Relaxed crystal structures

LuThCo8B2 (Cmmm), relaxed in r2SCAN:
{"group": "Cmmm", "cell": {"a": 5.055, "b": 8.538, "c": 6.828}, "sites": [["Lu", "2a", 0, 0, 0], ["Th", "2d", 0, 0, 0.5], ["Co", "4j", 0, 0.3376, 0.5], ["Co", "4l", 0, 0.5, 0.2097], ["Co", "8m", 0.25, 0.25, 0.2083], ["B", "4i", 0, 0.331, 0]]}

CoB (P213), relaxed in r2SCAN:
{"group": "P2_13", "cell": {"a": 3.965}, "sites": [["Co", "4a", 0.1338, 0.1338, 0.1338], ["B", "4a", 0.8414, 0.8414, 0.8414]]}
